Relaxed structures from a DFT study of the (1 1 10)[1-10] symmetric tilt grain boundary in C11b MoSi2

They can include metastable forms and reference structures, such as a clean host or a free molecule. Learned potentials proposed many of the starting structures, and made any amorphous part.

One form of the boundary (32 Mo and 64 Si atoms), relaxed in r2SCAN:
96
Lattice="4.528 0 0 0 11.9759 0 0 0 24.2192" pbc="T T T"
Si 1.906 5.353 0.118
Mo 4.143 10.058 0.358
Si 1.903 2.773 0.625
Si 4.151 7.481 0.867
Mo 1.9 0.22 1.083
Si 4.186 4.933 1.377
Si 1.867 9.618 1.574
Mo 4.162 2.358 1.862
Si 1.91 7.044 2.126
Si 4.16 11.796 2.333
Mo 1.945 4.482 2.624
Si 4.1 9.236 2.798
Si 1.884 1.905 3.071
Mo 4.164 6.64 3.321
Si 1.901 11.327 3.547
Si 4.241 4.108 3.775
Mo 1.801 8.78 3.996
Si 4.135 1.443 4.389
Si 1.988 6.234 4.678
Mo 4.202 10.899 4.82
Si 2.095 3.545 5.024
Si 3.919 8.424 5.069
Mo 1.815 1.029 5.503
Si 2.081 10.516 5.973
Si 0.183 4.528 6.132
Mo 0.449 7.017 6.602
Si 2.873 2.436 7.035
Si 0.169 9.533 7.08
Mo 2.59 4.911 7.284
Si 0.276 0.246 7.426
Si 2.657 7.431 7.715
Mo 0.463 2.792 8.109
Si 2.551 10.096 8.33
Si 0.363 5.339 8.558
Mo 2.628 0.652 8.783
Si 0.38 7.893 9.033
Si 2.692 3.248 9.306
Mo 0.319 10.47 9.481
Si 2.632 5.808 9.771
Si 0.354 1.056 9.978
Mo 2.63 8.346 10.242
Si 0.397 3.63 10.531
Si 2.606 10.921 10.727
Mo 0.364 6.208 11.021
Si 2.641 1.493 11.237
Si 0.361 8.761 11.479
Mo 2.649 4.07 11.746
Si 0.358 11.341 11.986
Si 2.622 6.622 12.228
Mo 0.385 1.918 12.468
Si 2.625 9.203 12.735
Si 0.377 4.495 12.977
Mo 2.628 11.756 13.193
Si 0.342 7.043 13.487
Si 2.661 2.358 13.683
Mo 0.366 9.618 13.972
Si 2.618 4.932 14.236
Si 0.368 0.18 14.443
Mo 2.583 7.494 14.733
Si 0.428 2.74 14.908
Si 2.644 10.071 15.181
Mo 0.364 5.336 15.43
Si 2.627 0.649 15.656
Si 0.287 7.868 15.884
Mo 2.727 3.196 16.105
Si 0.393 10.533 16.499
Si 2.54 5.742 16.787
Mo 0.326 1.077 16.93
Si 2.433 8.43 17.134
Si 0.609 3.552 17.179
Mo 2.713 10.947 17.612
Si 2.447 1.46 18.082
Si 4.345 7.448 18.241
Mo 4.079 4.959 18.711
Si 1.655 9.54 19.145
Si 4.359 2.443 19.189
Mo 1.938 7.065 19.393
Si 4.252 11.73 19.536
Si 1.871 4.545 19.825
Mo 4.065 9.184 20.218
Si 1.977 1.88 20.439
Si 4.165 6.637 20.667
Mo 1.9 11.324 20.893
Si 4.148 4.083 21.142
Si 1.836 8.728 21.416
Mo 4.209 1.506 21.59
Si 1.896 6.168 21.881
Si 4.174 10.92 22.088
Mo 1.898 3.63 22.352
Si 4.131 8.346 22.64
Si 1.922 1.055 22.836
Mo 4.164 5.768 23.13
Si 1.887 10.483 23.346
Si 4.167 3.215 23.589
Mo 1.879 7.906 23.855
Si 4.17 0.635 24.096

One form of the boundary (32 Mo and 64 Si atoms), relaxed in r2SCAN:
96
Lattice="4.528 0 0 0 11.9759 0 0 0 24.5609" pbc="T T T"
Si 0.354 1.6 0.125
Si 2.636 6.305 0.394
Mo 0.357 11.007 0.625
Si 2.634 3.744 0.883
Si 0.374 8.434 1.146
Mo 2.624 1.172 1.318
Si 0.361 5.87 1.665
Si 2.615 10.561 1.846
Mo 0.381 3.319 2.124
Si 2.636 7.997 2.416
Si 0.356 0.733 2.555
Mo 2.618 5.445 2.885
Si 0.326 10.175 3.097
Si 2.66 2.887 3.284
Mo 0.384 7.589 3.635
Si 2.608 0.276 3.779
Si 0.312 5.159 4.179
Mo 2.581 9.753 4.286
Si 0.504 2.331 4.502
Si 2.718 7.211 4.953
Mo 0.322 11.843 5.039
Si 2.513 4.555 5.353
Si 0.247 9.356 5.484
Mo 2.789 1.981 5.588
Si 2.574 11.362 6.29
Si 4.335 3.518 6.636
Mo 4.086 6.026 6.872
Si 1.554 1.333 7.437
Si 0.082 8.414 7.538
Mo 1.898 3.981 7.79
Si 4.296 11.34 7.922
Si 1.89 6.556 8.015
Mo 4.061 1.881 8.586
Si 2.015 9.1 8.708
Si 4.175 4.431 8.973
Mo 1.955 11.651 9.218
Si 4.118 6.906 9.45
Si 1.823 2.27 9.752
Mo 4.197 9.501 9.869
Si 1.886 4.865 10.202
Si 4.184 0.104 10.435
Mo 1.896 7.387 10.679
Si 4.135 2.699 10.979
Si 1.921 9.935 11.141
Mo 4.151 5.257 11.453
Si 1.91 0.54 11.677
Si 4.156 7.806 11.9
Mo 1.887 3.122 12.192
Si 4.174 10.376 12.406
Si 1.892 5.671 12.674
Mo 4.171 0.969 12.905
Si 1.894 8.232 13.164
Si 4.154 3.542 13.427
Mo 1.904 10.804 13.598
Si 4.167 6.105 13.945
Si 1.913 1.415 14.126
Mo 4.147 8.657 14.404
Si 1.892 3.979 14.697
Si 4.172 11.243 14.835
Mo 1.91 6.531 15.166
Si 4.202 1.8 15.378
Si 1.868 9.089 15.564
Mo 4.144 4.387 15.916
Si 1.92 11.7 16.059
Si 4.216 6.817 16.459
Mo 1.947 2.223 16.567
Si 4.024 9.645 16.783
Si 1.81 4.765 17.233
Mo 4.206 0.133 17.319
Si 2.015 7.421 17.633
Si 4.281 2.62 17.764
Mo 1.739 9.995 17.868
Si 1.954 0.614 18.57
Si 0.193 8.458 18.917
Mo 0.442 5.95 19.153
Si 2.974 10.643 19.717
Si 4.446 3.562 19.818
Mo 2.63 7.995 20.071
Si 0.232 0.636 20.202
Si 2.638 5.42 20.295
Mo 0.467 10.095 20.866
Si 2.513 2.876 20.988
Si 0.353 7.545 21.253
Mo 2.573 0.325 21.499
Si 0.41 5.069 21.73
Si 2.705 9.706 22.032
Mo 0.331 2.475 22.15
Si 2.642 7.111 22.482
Si 0.344 11.872 22.715
Mo 2.632 4.589 22.959
Si 0.393 9.277 23.259
Si 2.607 2.041 23.421
Mo 0.377 6.719 23.734
Si 2.618 11.436 23.957
Si 0.372 4.17 24.18
Mo 2.641 8.854 24.473

One form of the boundary (64 Mo and 128 Si atoms), relaxed in r2SCAN:
192
Lattice="9.056 0 0 0 11.9759 0 0 0 24.4291" pbc="T T T"
Si 0.355 1.539 0.142
Si 4.884 1.538 0.139
Si 2.64 6.246 0.394
Si 7.156 6.243 0.396
Mo 0.361 10.949 0.66
Mo 4.886 10.937 0.673
Si 2.636 3.679 0.873
Si 7.156 3.678 0.878
Si 0.375 8.381 1.169
Si 4.903 8.384 1.181
Mo 2.626 1.109 1.34
Mo 7.154 1.111 1.337
Si 0.355 5.811 1.655
Si 4.882 5.835 1.676
Si 2.638 10.502 1.889
Si 7.131 10.501 1.888
Mo 0.379 3.261 2.106
Mo 4.906 3.265 2.121
Si 2.657 7.959 2.43
Si 7.143 7.952 2.428
Si 0.358 0.672 2.58
Si 4.884 0.658 2.589
Mo 2.614 5.378 2.863
Mo 7.143 5.387 2.884
Si 0.361 10.12 3.141
Si 2.659 2.832 3.276
Si 7.184 2.831 3.279
Si 4.864 10.086 3.257
Mo 0.392 7.518 3.626
Mo 4.897 7.514 3.668
Si 2.613 0.216 3.809
Si 7.139 0.219 3.808
Si 0.311 5.083 4.146
Si 4.827 5.079 4.149
Mo 7.154 9.676 4.35
Mo 2.574 9.676 4.395
Si 0.507 2.293 4.494
Si 5.045 2.27 4.503
Si 2.641 7.122 4.858
Si 7.323 7.084 4.871
Mo 0.321 11.818 5.072
Mo 4.838 11.825 5.094
Si 2.485 4.518 5.328
Si 7.052 4.523 5.334
Si 0.289 9.295 5.483
Mo 2.789 1.972 5.588
Mo 7.33 1.97 5.587
Si 5.884 8.444 6.338
Si 7.067 11.342 6.287
Si 2.576 11.384 6.289
Si 8.877 3.529 6.604
Si 4.348 3.553 6.575
Si 3.505 8.664 6.643
Mo 4.107 6.121 6.774
Mo 8.655 6.031 6.856
Si 1.497 1.348 7.389
Si 6.057 1.352 7.4
Si 0.107 8.416 7.548
Mo 1.904 4.015 7.756
Mo 6.427 4.015 7.751
Si 4.303 11.381 7.892
Si 8.826 11.378 7.877
Si 6.424 6.536 7.998
Si 1.908 6.558 8.015
Mo 4.061 1.926 8.558
Mo 8.58 1.923 8.572
Si 6.454 9.168 8.635
Si 2.066 9.177 8.665
Si 4.178 4.495 8.914
Si 8.712 4.458 8.943
Mo 1.959 11.705 9.189
Mo 6.479 11.691 9.185
Si 4.156 7.046 9.304
Si 8.643 6.941 9.409
Si 1.825 2.314 9.714
Si 6.342 2.317 9.716
Mo 8.719 9.554 9.795
Mo 4.197 9.62 9.872
Si 1.898 4.914 10.159
Si 6.411 4.904 10.159
Si 4.177 0.182 10.412
Si 8.709 0.15 10.402
Mo 1.901 7.446 10.607
Mo 6.427 7.453 10.576
Si 8.661 2.749 10.949
Si 4.132 2.762 10.942
Si 1.914 9.997 11.1
Si 6.455 9.993 11.103
Mo 4.154 5.329 11.376
Mo 8.679 5.311 11.402
Si 1.904 0.604 11.652
Si 6.437 0.602 11.652
Si 4.16 7.866 11.828
Si 8.688 7.868 11.828
Mo 1.887 3.181 12.152
Mo 6.408 3.179 12.154
Si 4.172 10.437 12.354
Si 8.701 10.437 12.357
Si 1.9 5.732 12.61
Si 6.416 5.73 12.609
Mo 4.17 1.039 12.888
Mo 8.695 1.027 12.874
Si 1.9 8.298 13.093
Si 6.42 8.297 13.087
Si 4.153 3.592 13.396
Si 8.681 3.595 13.383
Mo 1.902 10.865 13.551
Mo 6.43 10.867 13.555
Si 4.174 6.141 13.89
Si 8.701 6.165 13.87
Si 1.925 1.475 14.103
Si 6.418 1.474 14.104
Mo 4.15 8.711 14.336
Mo 8.677 8.715 14.321
Si 1.913 4.024 14.643
Si 6.399 4.017 14.645
Si 4.172 11.318 14.804
Si 8.698 11.304 14.794
Mo 1.913 6.589 15.099
Mo 6.442 6.598 15.078
Si 8.695 1.856 15.355
Si 4.192 1.889 15.471
Si 1.872 9.145 15.494
Si 6.397 9.144 15.49
Mo 8.664 4.458 15.841
Mo 4.159 4.462 15.882
Si 1.917 11.757 16.022
Si 6.443 11.759 16.023
Si 4.229 6.897 16.364
Si 8.745 6.893 16.36
Mo 1.902 2.3 16.564
Mo 6.482 2.3 16.609
Si 4.011 9.706 16.717
Si 8.549 9.683 16.708
Si 1.733 4.892 17.086
Si 6.415 4.854 17.073
Mo 4.218 0.151 17.309
Mo 8.735 0.158 17.286
Si 2.004 7.453 17.548
Si 6.571 7.458 17.543
Si 8.767 2.681 17.698
Mo 1.726 10.006 17.802
Mo 6.267 10.004 17.803
Si 1.989 0.633 18.501
Si 6.48 0.592 18.503
Si 3.172 3.532 18.553
Si 0.179 8.447 18.818
Si 4.708 8.423 18.789
Si 5.551 3.312 18.857
Mo 4.949 5.855 18.988
Mo 0.401 5.945 19.071
Si 2.999 10.624 19.615
Si 7.559 10.627 19.604
Si 8.949 3.56 19.762
Mo 2.629 7.961 19.965
Mo 7.152 7.961 19.97
Si 0.23 0.598 20.091
Si 4.753 0.595 20.106
Si 2.632 5.44 20.213
Si 7.148 5.418 20.23
Si 2.602 2.808 20.849
Mo 0.476 10.053 20.786
Mo 4.995 10.05 20.773
Si 6.99 2.799 20.879
Si 4.878 7.481 21.128
Si 0.344 7.517 21.157
Mo 2.577 0.284 21.4
Mo 7.097 0.271 21.403
Si 4.9 4.93 21.518
Si 0.413 5.034 21.623
Si 2.714 9.659 21.931
Si 7.231 9.662 21.928
Mo 0.337 2.422 22.009
Mo 4.859 2.356 22.087
Si 2.645 7.072 22.374
Si 7.158 7.062 22.373
Si 0.347 11.826 22.617
Si 4.879 11.794 22.626
Mo 2.629 4.523 22.79
Mo 7.155 4.53 22.822
Si 0.395 9.227 23.164
Si 4.924 9.214 23.157
Si 2.601 1.982 23.318
Si 7.142 1.979 23.314
Mo 4.902 6.647 23.591
Mo 0.377 6.665 23.617
Si 2.619 11.373 23.866
Si 7.152 11.372 23.866
Si 0.368 4.108 24.043
Si 4.896 4.11 24.042
Mo 2.648 8.797 24.369
Mo 7.169 8.795 24.367

One form of the boundary (32 Mo and 64 Si atoms), relaxed in r2SCAN:
96
Lattice="4.528 0 0 0 11.9759 0 0 0 24.272" pbc="T T T"
Si 1.851 5.376 0.129
Mo 4.059 10.091 0.375
Si 1.845 2.803 0.612
Si 4.085 7.532 0.901
Mo 1.811 0.262 1.074
Si 4.133 4.983 1.402
Si 1.785 9.655 1.593
Mo 4.099 2.4 1.873
Si 1.855 7.083 2.139
Si 4.056 11.836 2.325
Mo 1.896 4.524 2.63
Si 4.022 9.264 2.852
Si 1.816 1.951 3.07
Mo 4.115 6.688 3.36
Si 1.775 11.382 3.512
Si 4.207 4.147 3.8
Mo 1.742 8.822 4.033
Si 4.076 1.484 4.392
Si 1.93 6.267 4.604
Mo 4.004 10.951 4.789
Si 2.119 3.554 5.038
Si 3.903 8.504 5.25
Mo 1.762 1.06 5.509
Si 1.732 10.547 5.827
Si 0.281 4.536 6.168
Mo 0.587 6.98 6.603
Si 2.972 2.407 7.019
Mo 2.697 4.855 7.37
Si 3.588 10.477 7.397
Si 0.537 0.334 7.586
Si 2.888 7.31 7.697
Si 1.513 9.19 7.745
Mo 0.547 2.774 8.145
Si 0.463 5.297 8.598
Mo 2.75 0.647 8.781
Si 0.31 7.786 9.162
Si 2.786 3.201 9.341
Mo 0.391 10.452 9.55
Si 2.695 5.745 9.823
Si 0.47 1.023 10.046
Mo 2.671 8.277 10.288
Si 0.476 3.593 10.576
Si 2.672 10.837 10.663
Mo 0.427 6.156 11.073
Si 2.734 1.441 11.279
Si 0.404 8.736 11.527
Mo 2.722 4.025 11.799
Si 0.439 11.3 12.009
Si 2.677 6.6 12.265
Mo 0.469 1.885 12.511
Si 2.683 9.173 12.748
Si 0.443 4.443 13.037
Mo 2.717 11.714 13.21
Si 0.395 6.993 13.538
Si 2.743 2.321 13.729
Mo 0.429 9.576 14.009
Si 2.673 4.893 14.275
Si 0.472 0.14 14.461
Mo 2.632 7.452 14.766
Si 0.506 2.712 14.988
Si 2.712 10.025 15.206
Mo 0.413 5.288 15.496
Si 2.753 0.594 15.648
Si 0.321 7.829 15.936
Mo 2.786 3.154 16.169
Si 0.452 10.492 16.528
Si 2.598 5.709 16.74
Mo 0.524 1.025 16.925
Si 2.409 8.422 17.174
Si 0.625 3.472 17.386
Mo 2.766 10.916 17.645
Si 2.796 1.429 17.963
Si 4.247 7.44 18.304
Mo 3.941 4.996 18.739
Si 1.556 9.569 19.155
Si 0.94 1.499 19.533
Mo 1.831 7.121 19.506
Si 3.991 11.642 19.722
Si 1.64 4.666 19.833
Si 3.015 2.786 19.881
Mo 3.981 9.202 20.281
Si 4.065 6.679 20.734
Mo 1.778 11.329 20.917
Si 4.218 4.19 21.298
Si 1.742 8.775 21.477
Mo 4.137 1.524 21.686
Si 1.833 6.231 21.959
Si 4.058 10.953 22.182
Mo 1.857 3.699 22.424
Si 4.052 8.383 22.712
Si 1.856 1.139 22.799
Mo 4.101 5.82 23.209
Si 1.794 10.535 23.415
Si 4.124 3.24 23.663
Mo 1.806 7.951 23.935
Si 4.089 0.676 24.145

The cleaved cell (32 Mo and 64 Si atoms), relaxed in r2SCAN:
96
Lattice="4.528 0 0 0 11.9759 0 0 0 37.2192" pbc="T T F"
Si 0.37 4.671 6.644
Mo 0.369 7.089 7.139
Si 2.628 2.449 7.396
Si 0.047 9.598 7.502
Mo 2.634 4.957 7.801
Si 0.354 0.046 7.997
Si 2.629 7.49 8.192
Mo 0.365 2.785 8.483
Si 2.597 10.113 8.768
Si 0.366 5.368 9.008
Mo 2.623 0.642 9.197
Si 0.374 7.942 9.479
Si 2.63 3.249 9.703
Mo 0.372 10.458 10.021
Si 2.631 5.797 10.208
Si 0.366 1.053 10.403
Mo 2.627 8.337 10.722
Si 0.368 3.618 10.938
Si 2.63 10.894 11.19
Mo 0.361 6.197 11.462
Si 2.635 1.487 11.671
Si 0.367 8.746 11.951
Mo 2.634 4.059 12.175
Si 0.368 11.339 12.442
Si 2.619 6.616 12.67
Mo 0.377 1.918 12.9
Si 2.625 9.204 13.196
Si 0.368 4.49 13.404
Mo 2.632 11.761 13.647
Si 0.341 7.035 13.936
Si 2.655 2.359 14.117
Mo 0.365 9.611 14.442
Si 2.612 4.928 14.672
Si 0.367 0.181 14.887
Mo 2.58 7.487 15.195
Si 0.422 2.74 15.344
Si 2.643 10.071 15.634
Mo 0.36 5.33 15.87
Si 2.625 0.65 16.103
Si 0.284 7.859 16.335
Mo 2.723 3.197 16.548
Si 0.389 10.539 16.948
Si 2.544 5.741 17.226
Mo 0.321 1.081 17.372
Si 0.602 3.552 17.615
Si 2.432 8.433 17.588
Mo 2.709 10.951 18.065
Si 2.44 1.468 18.524
Si 4.353 7.456 18.696
Mo 4.085 4.963 19.154
Si 4.361 2.445 19.631
Si 1.663 9.54 19.604
Mo 1.944 7.069 19.847
Si 4.249 11.729 19.993
Si 1.877 4.551 20.272
Mo 4.071 9.185 20.672
Si 1.981 1.871 20.885
Si 4.168 6.638 21.116
Mo 1.906 11.318 21.35
Si 4.151 4.083 21.585
Si 1.843 8.728 21.875
Mo 4.213 1.5 22.025
Si 1.898 6.169 22.332
Si 4.182 10.916 22.548
Mo 1.901 3.624 22.777
Si 4.138 8.347 23.102
Si 1.924 1.047 23.283
Mo 4.161 5.773 23.573
Si 1.898 10.478 23.815
Si 4.169 3.216 24.023
Mo 1.888 7.906 24.319
Si 4.175 0.628 24.549
Si 1.897 5.351 24.777
Mo 4.159 10.047 25.044
Si 1.898 2.758 25.268
Si 4.158 7.475 25.549
Mo 1.905 0.209 25.758
Si 4.164 4.906 26.03
Si 1.898 9.606 26.282
Mo 4.167 2.349 26.498
Si 1.899 7.041 26.816
Si 4.162 11.785 27.011
Mo 1.894 4.47 27.199
Si 4.163 9.237 27.516
Si 1.891 1.954 27.741
Mo 4.17 6.63 28.022
Si 1.899 11.356 28.212
Si 4.197 4.125 28.452
Mo 1.901 8.773 28.737
Si 4.165 1.502 29.027
Si 1.911 6.034 29.223
Mo 4.16 10.945 29.418
Si 2.219 3.61 29.717
Si 4.165 8.437 29.824
Mo 1.896 1.101 30.08
Si 1.896 10.659 30.575
